Relaxed point defects in Bi2W3Te2O16 (C2/c)

Each is one defect in a periodic cell, named by the atoms that it adds and removes. Nearby atoms may have rearranged, and its site needn't be the most stable one. Unless it was free, the lattice is the bulk crystal's, which may come from another functional.

Bi in place of one Te atom (Bi9O64Te7W12, charge -1), relaxed in HSE06:
92
Lattice="-10.7284 2.7849 0.0212 0 -11.1396 0 3.4697 -2.7849 10.7069" pbc="T T T"
O -4.283 -4.956 0.073
O -4.278 0.63 0.133
O -6.718 -0.758 0.346
W -2.999 -6.376 0.382
O -6.736 -6.321 0.377
W -3.022 -0.832 0.367
O -8.706 -8.112 1.057
O -8.714 -2.456 1.08
O -1.926 -10.259 1.347
O -1.831 -7.471 1.321
O -1.939 -4.703 1.323
O -1.823 -1.913 1.306
Bi -5.905 -4.599 1.64
Te -9.826 -4.455 1.689
Bi -5.892 0.93 1.701
Te -9.792 1.136 1.659
O -4.083 -6.186 2.191
O -4.054 -0.63 2.225
O -8.175 -4.991 2.346
O -8.173 0.544 2.354
O 0.09 -8.791 2.545
O 0.095 -3.224 2.526
W -1.778 -3.54 2.645
W -1.805 -9.116 2.673
O -3.705 -8.795 2.813
O -3.698 -3.246 2.794
O -6.158 -2.191 3.03
O 0.48 -11.76 3.139
O -6.159 -7.762 3.058
O 0.466 -6.179 3.145
Bi -8.436 -7.38 3.712
Te -4.495 -7.237 3.685
Bi -8.437 -1.803 3.705
Te -4.482 -1.719 3.681
O -1.685 -10.25 4.027
O -1.801 -7.451 4.01
O -1.672 -4.68 3.994
O -1.784 -1.894 3.999
O -5.592 -5.214 4.342
O -5.587 0.354 4.386
W -0.623 -6.365 4.956
O -7.596 -3.491 5.042
W -0.601 -0.825 4.954
O -7.606 -9.064 5.051
O 0.635 -10.507 5.253
O 0.645 -4.931 5.253
O -7.882 -6.188 5.447
O -7.882 -0.636 5.479
O 0.366 -7.642 5.625
O 0.395 -2.098 5.628
W -6.628 -4.777 5.744
W -6.623 -10.328 5.77
O -1.6 -11.551 6.382
O -1.631 -5.937 6.383
O -5.466 -9.235 6.736
O -5.578 -6.423 6.725
O -5.472 -3.672 6.723
O -5.583 -0.874 6.743
Bi -2.786 -9.498 6.848
Te -2.766 -3.886 7.049
Bi 1.18 -3.75 7.034
Bi 1.12 -9.327 7.074
O -7.742 -4.935 7.556
O -7.745 0.635 7.565
O -0.997 -8.808 7.739
O -1.092 -3.37 7.659
O -3.548 -2.331 7.919
O -3.592 -7.809 8.008
W -5.422 -7.549 8.079
W -5.46 -2.041 8.059
O -7.351 -7.9 8.186
O -7.367 -2.332 8.186
O 0.903 -11.669 8.348
O 0.89 -6.166 8.361
O -3.192 -4.949 8.523
O -3.181 -10.54 8.632
Bi -1.398 -6.718 8.909
Te 2.556 -12.199 9.011
Te 2.555 -6.674 9.018
Bi -1.428 -12.082 9.082
O -5.415 -6.397 9.42
O -5.427 -3.661 9.426
O -5.324 -0.898 9.395
O -5.437 -9.229 9.453
O 1.425 -3.138 9.645
O 1.467 -8.709 9.662
W -4.243 -10.343 10.315
W -4.259 -4.79 10.346
O -0.524 -10.433 10.407
O -0.541 -4.873 10.407
O -3.039 -6.262 10.583
O -2.986 -11.828 10.678
